Relaxed structures: amorphous Si60Al40 oxynitride with 11% N

A learned potential made each cell by melting and quenching, and DFT then relaxed it at 0 K.

A cell of the glass, with its volume free (Al15N7O56Si22), relaxed in r2SCAN+rVV10:
100
Lattice="10.8835 0 0 0 10.8835 0 0 0 10.8835" pbc="T T T"
O 9.664 0.389 0.007
O 3.179 0.034 0.104
O 7.164 5.951 0.128
O 7.046 10.753 0.235
Al 8.199 1.27 0.3
O 4.067 2.112 0.92
O 1.641 3.569 0.985
Si 3.272 3.574 1.03
O 0.544 8.787 0.957
O 6.663 8.323 1.09
O 4.989 6.098 1.371
O 7.829 2.443 1.465
Si 6.658 9.824 1.541
Al 6.631 6.73 1.673
Al 3.765 0.272 1.76
O 5.233 10.334 2.014
O 10.296 2.5 2.11
Al 0.708 9.754 2.331
Si 0.869 3.086 2.353
O 3.735 4.064 2.549
O 1.986 6.399 2.53
O 7.959 10.127 2.456
Al 3.701 5.964 2.635
Si 8.782 2.65 2.741
O 1.961 1.971 2.819
O 10.113 6.182 2.836
O 2.416 10.208 2.811
O 7.485 6.362 3.097
Si 0.738 5.917 3.431
O 8.612 4.044 3.485
O 0.824 4.271 3.454
N 10.516 10.369 3.604
Al 3.321 2.708 3.661
Si 8.786 5.646 3.665
Si 8.838 10.701 3.671
O 8.543 1.414 3.751
N 4.163 0.95 3.899
O 4.198 6.577 4.115
Si 2.971 10.668 4.312
O 5.912 8.777 4.508
O 0.664 6.615 4.926
O 5.848 2.69 5.048
O 8.243 10.065 5.043
O 2.743 3.331 5.137
Al 4.587 7.85 5.119
O 1.964 0.75 5.233
O 3.167 9.277 5.233
Al 0.199 0.019 5.271
Si 5.176 1.199 5.273
O 9.078 5.89 5.257
Si 6.798 9.573 5.578
O 10.206 1.308 5.955
Si 10.315 6.617 6.055
Si 2.534 2.151 6.187
N 5.854 10.858 6.178
O 0.786 9.756 6.386
Si 5.334 3.241 6.531
O 4.903 4.733 6.61
O 9.776 8.029 6.618
N 4.152 1.817 6.672
O 4.763 7.477 6.843
O 7.146 8.581 6.833
Si 2.219 9.252 6.802
O 1.362 2.383 7.228
Si 10.646 1.98 7.329
O 2.069 7.745 7.301
N 0.012 5.855 7.485
O 6.478 2.906 7.612
O 9.786 3.299 7.631
Al 4.239 5.945 7.645
Al 4.712 0.054 7.714
O 3.124 10.225 7.674
Al 8.656 8.61 7.763
Si 1.461 6.508 8.205
Al 5.999 7.903 8.168
N 2.671 5.368 8.256
O 10.607 0.882 8.515
Si 10.248 4.612 8.478
O 5.662 9.582 8.694
O 8.408 10.215 8.66
O 7.764 7.511 8.902
O 5.265 6.457 9.063
Si 6.267 2.552 9.172
O 8.889 5.121 9.232
N 5.179 1.153 9.274
Al 2.237 4.083 9.441
O 10.54 9.213 9.376
Si 9.854 10.691 9.412
Al 6.752 10.781 9.391
O 2.794 2.413 9.547
O 0.5 4.194 9.527
O 7.614 1.692 9.561
O 1.121 7.142 9.708
Si 8.356 6.425 10.008
O 5.887 3.789 10.066
Si 3.748 1.344 10.232
Al 5.337 5.406 10.533
Si 0.048 8.054 10.491
O 3.568 4.639 10.745
O 9.565 7.2 10.771

A cell of the glass, with its volume free (Al15N7O56Si22), relaxed in r2SCAN+rVV10:
100
Lattice="10.8117 0 0 0 10.8117 0 0 0 10.8117" pbc="T T T"
O 0.541 1.287 0.009
Al 6.78 5.246 0.202
O 10.607 6.016 0.235
O 4.754 7.952 0.281
O 2.481 6.53 0.397
O 4.167 3.464 0.453
Si 1.255 5.536 0.741
Al 8.114 2.273 0.77
Si 9.273 6.821 0.763
O 9.732 8.409 0.896
Si 0.13 1.337 1.49
O 9.714 2.534 1.631
O 4.914 10.227 1.587
Si 5.132 8.616 1.705
O 6.134 4.666 1.789
O 8.148 10.397 1.811
Si 4.73 3.917 1.896
Si 9.508 9.537 1.993
O 7.019 1.797 2.087
O 10.644 10.688 2.065
O 8.754 6.344 2.245
O 6.543 8.142 2.348
N 0.989 5.095 2.37
O 1.116 2.153 2.54
O 3.71 4.948 2.586
O 4.351 2.406 2.74
Al 10.749 3.647 2.717
O 3.948 8.055 2.695
Al 4.838 0.628 2.778
Si 7.577 0.57 2.98
Al 7.851 7.457 3.259
Si 2.33 5.116 3.432
Al 2.661 2.248 3.484
O 9.294 8.768 3.457
O 3.077 0.441 3.563
O 6.24 10.791 3.789
O 1.083 9.323 3.902
O 8.633 0.871 4.116
O 2.461 6.527 4.232
Si 3.814 7.421 4.162
O 10.047 3.543 4.324
N 2.228 3.75 4.415
Si 2.39 10.006 4.427
O 5.06 6.778 4.847
Al 10.456 9.059 4.845
O 7.568 7.278 4.996
O 3.448 8.865 4.975
Al 0.85 3.483 5.473
O 5.781 3.024 5.611
Al 6.332 10.095 5.588
O 4.72 0.276 5.667
Si 9.126 3.597 5.732
O 8.069 9.578 5.844
O 10.389 10.608 5.844
Al 8.689 0.581 5.858
O 7.806 4.49 5.883
O 1.082 1.925 6.019
O 2.199 10.526 5.979
N 10.132 7.779 6.113
Si 5.445 1.619 6.343
Al 6.037 7.03 6.326
Si 8.447 7.952 6.261
O 9.099 2.179 6.423
O 10.454 4.375 6.446
O 6.889 0.778 6.471
O 5.466 8.821 6.493
Al 3.912 9.752 6.625
Si 0.86 0.486 6.65
Si 6.408 4.102 6.734
N 5.472 5.433 7.17
O 4.381 2.005 7.439
N 7.575 7.314 7.536
Si 0.196 7.525 7.599
O 1.466 8.5 7.632
O 0.777 5.999 7.927
O 6.879 3.164 8.014
Si 10.594 4.729 8.1
N 0.898 0.338 8.283
O 3.617 10.321 8.287
O 9.113 5.205 8.483
Si 4.603 5.609 8.635
O 0.31 3.361 8.694
O 3.455 4.441 8.819
Si 8.511 6.741 8.841
O 9.877 7.71 8.784
Al 1.932 9.72 8.794
Al 4.123 1.14 8.891
O 3.786 7.038 8.855
Al 0.927 1.84 9.253
Si 6.945 2.384 9.441
O 2.74 2.069 9.601
O 5.591 1.547 9.714
O 5.528 5.454 9.905
O 8.188 1.47 10.001
Si 3.047 3.613 10.125
O 2.387 8.928 10.249
Si 3.34 7.635 10.339
N 8.018 6.548 10.481
O 7.309 3.563 10.63
O 1.671 4.133 10.804

A cell of the glass, with its volume free (Al15N7O58Si23), relaxed in r2SCAN+rVV10:
103
Lattice="11.2409 0 0 0 11.2409 0 0 0 11.2409" pbc="T T T"
Si 2.007 1.365 0.002
O 8.72 8.309 0.014
O 10.6 5.862 0.136
O 7.469 6.029 0.058
Si 7.322 7.606 0.193
O 7.297 2.33 0.258
O 4.214 7.591 0.324
Si 10.57 0.194 0.493
Si 2.248 4.196 0.77
N 9.371 3.97 0.974
O 0.914 7.875 1.118
N 9.136 0.944 1.192
Si 8.481 2.643 1.358
O 3.709 4.373 1.419
Si 10.672 4.921 1.539
O 6.491 8.112 1.471
O 2.252 1.053 1.579
O 0.113 10.624 1.639
Si 4.941 7.781 1.782
N 1.004 4.394 1.911
Al 0.42 8.976 2.302
O 4.842 6.43 2.63
O 4.307 9.016 2.582
Al 1.311 0.274 2.784
Si 4.416 4.878 2.772
O 8.069 2.457 2.929
O 10.31 5.821 2.857
O 5.643 3.961 3.125
O 1.824 9.816 3.083
Al 9.083 0.82 3.208
O 8.249 10.408 3.405
O 10.952 1.024 3.512
O 8.351 7.591 3.545
O 10.508 8.976 3.595
Al 1.389 4.618 3.717
Si 3.185 9.161 3.739
O 3.159 4.937 3.872
Si 9.139 6.222 3.94
Al 7.109 3.666 3.962
O 8.176 4.994 4.124
Si 8.976 9.008 4.071
O 2.788 7.768 4.357
O 0.584 3.339 4.483
O 1.972 1.076 4.592
O 3.661 10.32 4.746
Si 0.457 1.811 4.797
O 8.576 1.081 4.929
Al 7.523 10.889 5.097
O 1.245 5.741 5.173
Al 3.075 6.28 5.178
O 9.985 6.631 5.283
O 6.708 3.133 5.534
O 5.984 0.145 5.618
N 8.443 9.368 5.668
Si 2.728 11.182 5.747
O 10.894 1.59 6.149
O 1.323 10.482 6.056
Si 11.225 6.116 6.161
N 4.34 6.153 6.352
Al 9.203 1.526 6.495
O 10.606 4.889 7.029
Si 5.369 0.392 7.091
Si 6.724 3.165 7.103
O 0.631 7.243 7.128
N 3.624 0.236 7.182
Si 8.948 9.773 7.207
O 8.677 0.128 7.364
O 8.54 3.066 7.352
Al 0.476 10.643 7.517
O 10.488 9.424 7.585
O 6.021 1.824 7.668
Si 4.651 5.276 7.65
O 6.095 4.473 7.82
Si 9.717 4.102 8.124
O 5.922 10.496 8.079
O 3.432 4.474 8.402
O 0.159 0.739 8.475
Si 0.884 8.078 8.483
O 1.593 9.565 8.477
O 8.311 9.147 8.64
O 10.79 3.193 8.917
Al 3.129 10.583 8.86
O 8.926 5.017 9.148
O 4.547 6.487 9.251
Al 6.805 9.844 9.342
O 1.903 7.139 9.372
O 4.063 9.22 9.435
Si 10.741 1.695 9.546
Al 2.926 5.699 9.481
O 10.959 7.888 9.65
O 9.111 1.498 9.8
Al 9.595 8.961 9.935
Si 4.683 7.913 10.045
O 6.331 8.257 10.147
O 2.741 0.405 10.18
O 10.133 10.432 10.579
O 7.178 10.966 10.591
Si 8.062 0.979 10.936
Al 8.933 5.198 10.864
N 0.277 1.412 11.039
O 2.387 2.937 11.018
O 2.024 5.458 10.971
Al 0.77 6.915 10.955

A cell of the glass, with its volume free (Al15N7O56Si22), relaxed in r2SCAN+rVV10:
100
Lattice="10.8194 0 0 0 10.8194 0 0 0 10.8194" pbc="T T T"
O 0.933 2.372 0.132
O 10.468 6.864 0.094
O 9.275 1.828 0.378
Al 10.159 3.454 0.406
O 8.607 4.627 0.394
O 9.247 9.579 0.55
Al 5.295 2.066 0.633
Si 3.704 7.611 0.775
N 4.305 5.965 0.899
Si 1.609 1.156 1.013
Al 7.611 5.92 1.199
O 4.771 8.778 1.165
Al 9.888 7.989 1.263
Al 9.635 0.364 1.412
O 4.618 3.36 1.69
O 0.457 0.363 1.773
O 5.707 0.777 1.831
O 2.489 7.887 1.768
O 10.797 3.975 1.876
O 8.276 7.405 1.939
O 2.656 1.755 2.073
Si 4.97 4.931 2.063
O 6.503 5.235 2.321
Al 4.925 10.005 2.371
O 8.441 0.674 2.558
O 0.119 8.343 2.567
Si 6.947 0.624 3.016
Si 1.49 7.647 3.017
Al 3.31 2.975 3.084
O 1.184 6.045 3.081
O 6.58 9.785 3.109
Si 0.377 4.674 3.193
Al 7.605 8.324 3.367
O 4.162 4.711 3.572
O 4.002 10.415 3.789
O 1.595 3.711 3.931
O 9.87 4.75 4.126
O 6.627 1.623 4.187
O 8.971 8.981 4.221
O 2.243 8.048 4.387
O 4.067 2.207 4.488
O 6.619 7.419 4.465
Si 3.876 0.651 4.991
Si 4.383 4.935 5.237
O 4.511 6.519 5.478
Si 1.55 3.963 5.608
Al 5.954 2.216 5.692
Si 9.781 5.192 5.706
Al 3.374 7.864 5.672
Si 9.128 8.352 5.66
O 2.533 0.536 5.847
O 3.015 4.459 5.949
N 9.128 6.689 5.929
Si 6.226 7.725 6.001
N 5.586 4.131 6.121
O 0.557 5.126 6.082
O 4.941 8.813 6.115
O 5.057 0.631 6.191
O 1.04 2.601 6.223
O 9.024 3.972 6.511
O 7.659 8.614 6.512
O 10.218 8.888 6.743
O 7.24 1.996 6.844
Si 1.699 1.346 7.017
O 0.506 0.313 7.227
O 2.765 7.776 7.246
N 6.467 6.675 7.445
Si 8.106 3.121 7.504
Al 4.886 10.041 7.481
Si 5.813 5.052 7.567
Al 8.387 7.071 7.6
Si 0.061 9.787 7.915
O 7.057 4.214 8.327
O 3.465 10.542 8.31
N 2.248 2.004 8.483
N 9.19 5.924 8.691
O 1.1 6.413 8.713
Si 2.106 7.693 8.683
O 5.651 9.157 8.731
O 4.729 5.211 8.781
O 1.12 8.99 8.839
O 8.748 2.53 8.887
O 9.748 10.313 8.926
Al 6.359 7.695 9.182
O 8.056 8.357 9.232
Si 3.153 0.845 9.407
Al 1.596 3.31 9.602
Al 7.94 5.102 9.645
Si 10.609 5.973 9.55
O 0.098 4.336 9.828
Si 8.579 9.754 9.832
N 3.277 7.309 9.927
O 7.581 0.216 10
O 4.415 1.553 10.101
Si 3.763 5.616 10.066
Si 8 1.785 10.155
O 2.754 4.415 10.172
O 6.835 6.346 10.377
O 2.329 0.224 10.702
O 6.782 2.625 10.739

A cell of the glass, with its volume free (Al15N7O58Si23), relaxed in r2SCAN+rVV10:
103
Lattice="10.9093 0 0 0 10.9093 0 0 0 10.9093" pbc="T T T"
Al 5.23 9.434 0.096
O 7.168 1.57 0.174
O 2.697 3.813 0.183
Si 10.643 1.126 0.292
Al 8.002 10.896 0.361
Si 2.4 2.238 0.514
O 7.007 9.456 0.473
Al 8.198 7.969 0.562
O 9.525 0.24 1.142
O 8.46 4.486 1.121
O 5.061 7.729 1.092
N 0.935 1.886 1.261
O 5.685 3.515 1.338
O 3.553 1.619 1.493
O 4.663 10.038 1.786
O 9.228 7.553 1.989
Si 4.064 0.502 2.547
O 9.648 2.73 2.589
Si 8.541 3.914 2.586
Al 5.4 8.593 2.611
Al 0.476 2.717 2.823
Al 5.717 2.94 2.981
Al 10.584 8.297 2.984
O 1.149 9.093 2.97
O 7.047 9.059 2.969
O 5.299 1.266 3.223
O 1.019 4.283 3.241
O 7.458 2.897 3.309
O 2.876 10.821 3.455
O 8.905 5.024 3.616
O 2.533 6.412 3.657
Al 8.959 6.722 3.741
O 5.121 4.266 3.909
O 10.834 6.719 3.882
O 8.351 0.33 4.097
Al 8.983 1.908 4.075
Si 1.17 5.607 4.138
Si 7.984 9.716 4.111
N 4.985 7.759 4.162
O 9.315 8.777 4.173
Si 1.961 9.696 4.235
O 10.901 1.785 4.346
Si 3.483 7.176 4.728
N 7.587 6.837 4.922
Si 6.304 7.867 5.201
O 0.908 10.46 5.233
N 2.683 8.568 5.314
O 6.795 9.499 5.385
O 4.151 0.589 5.502
Si 4.949 4.476 5.478
O 8.781 2.825 5.643
Si 0.658 1.059 5.665
O 1.359 5.24 5.709
O 3.981 5.909 5.799
O 1.942 1.845 6.151
N 3.877 3.429 6.188
Al 5.564 10.79 6.2
N 6.475 4.492 6.32
Si 7.358 5.936 6.342
Si 3.547 1.799 6.377
O 6.55 1.233 6.516
Al 7.161 2.796 6.572
Al 2.695 4.769 6.741
O 6.166 7.182 6.806
O 10.505 1.34 6.885
Si 9.686 2.706 7.03
Al 2.952 9.035 7.102
O 4.792 9.445 7.176
O 8.668 5.913 7.284
O 10.458 4.016 7.541
O 3.977 1.241 7.843
O 1.913 10.196 7.915
O 8.34 2.594 7.982
O 2.681 7.514 7.969
Al 5.943 8.457 8.071
O 7.536 9.072 8.097
O 10.203 9.731 8.093
Si 9.939 5.436 8.196
O 0.249 6.458 8.28
O 2.786 4.611 8.469
Si 8.817 9.579 8.908
Si 0.698 9.946 8.949
Si 1.516 7.186 9.049
Si 4.059 1.143 9.418
O 8.358 0.171 9.495
Al 8.338 2.006 9.641
O 9.325 5.218 9.679
O 5.296 8.056 9.655
O 1.021 8.554 9.738
O 5.009 2.406 9.848
O 2.603 1.449 10.024
O 7.175 3.755 9.991
Si 3.015 4.985 10.016
O 4.718 10.688 9.954
O 0.398 0.12 10.1
O 9.134 8.671 10.208
O 4.564 5.532 10.325
O 2.033 6.255 10.283
O 9.853 2.285 10.362
Si 8.023 5.055 10.606
Si 5.503 6.77 10.722
N 7.166 6.489 10.85
Si 6.11 2.832 10.907

A cell of the glass, with its volume free (Al15N7O56Si22), relaxed in r2SCAN+rVV10:
100
Lattice="10.968 0 0 0 10.968 0 0 0 10.968" pbc="T T T"
Si 1.181 7.611 0.123
O 3.508 10.467 0.053
N 2.856 7.854 0.213
O 6.74 3.245 0.269
Si 7.176 7.444 0.392
Si 9.551 9.507 0.421
Si 4.202 0.839 0.537
Al 5.773 4.774 0.563
O 7.094 5.865 0.673
O 5.785 0.697 0.784
O 5.712 7.998 0.756
N 8.53 8.288 1.11
O 10.513 3.548 1.207
O 0.556 6.956 1.449
Al 4.242 7.294 1.415
Al 6.745 1.952 1.46
O 10.017 10.558 1.546
O 4.759 5.444 1.91
O 3.572 1.319 2.01
O 8.163 1.386 2.219
O 5.679 2.841 2.601
Si 9.065 0.17 2.709
Al 10.395 3.965 2.849
Si 8.561 8.362 2.83
Si 0.152 6.921 3.015
O 3.899 7.797 3.01
Si 4.441 1.954 3.205
O 10.323 5.569 3.312
O 10.109 8.156 3.327
O 8.227 9.893 3.336
O 7.504 7.347 3.421
Al 5.196 4.646 3.45
O 10.162 0.644 3.797
O 0.633 2.95 3.775
O 1.524 6.942 3.848
O 3.737 3.321 3.907
O 6.941 4.621 3.86
O 9.256 3.107 4.078
Si 2.772 7.952 4.103
O 2.168 9.455 4.104
O 5.01 0.933 4.296
Si 10.427 2.023 4.512
O 2.153 1.09 4.733
Al 2.191 2.798 4.661
Al 7.154 6.29 4.71
O 5.33 6.006 4.843
Al 7.898 3.742 5.009
O 6.266 9.819 5.316
Si 2.201 10.549 5.304
O 3.33 7.562 5.589
Si 5.128 10.902 5.59
O 8.485 5.279 5.665
O 10.571 7.199 5.891
O 3.672 10.355 5.989
O 10.422 1.776 6.088
O 1.885 3.588 6.098
Si 4.464 6.564 6.147
O 8.03 7.551 6.054
Al 7.687 9.34 6.144
O 7.088 2.795 6.18
O 9.318 10.157 6.235
N 0.865 10.228 6.296
Al 10.683 8.825 6.439
Si 9.272 6.465 6.486
Si 10.603 0.32 6.832
O 3.823 5.236 6.78
O 5.57 0.796 6.903
O 5.523 7.188 7.154
Si 2.505 4.452 7.268
Si 6.472 1.985 7.414
O 1.377 5.529 7.683
O 7.23 9.345 7.847
N 9.615 5.989 8.097
O 10.231 8.726 8.198
N 10.681 0.51 8.481
O 7.694 1.624 8.477
O 3.003 3.469 8.455
Al 6.02 8.158 8.483
O 5.632 2.818 8.591
Si 0.224 5.608 8.792
O 7.385 4.683 8.871
Al 8.578 8.957 8.907
O 2.071 9.427 9.107
Al 0.408 9.839 9.101
Si 8.373 5.857 9.316
O 4.681 8.838 9.269
Al 9.171 0.949 9.363
Si 4.235 3.264 9.456
O 0.233 4.129 9.542
Al 7.365 3.115 9.592
N 7.591 7.432 9.588
O 0.691 6.718 9.847
Si 3.333 9.129 10.087
N 8.81 10.282 10.12
O 9.103 2.608 10.163
O 4.634 4.601 10.235
O 3.894 2.037 10.442
O 9.256 5.277 10.583
Si 10.071 3.866 10.68
O 0.12 8.992 10.81
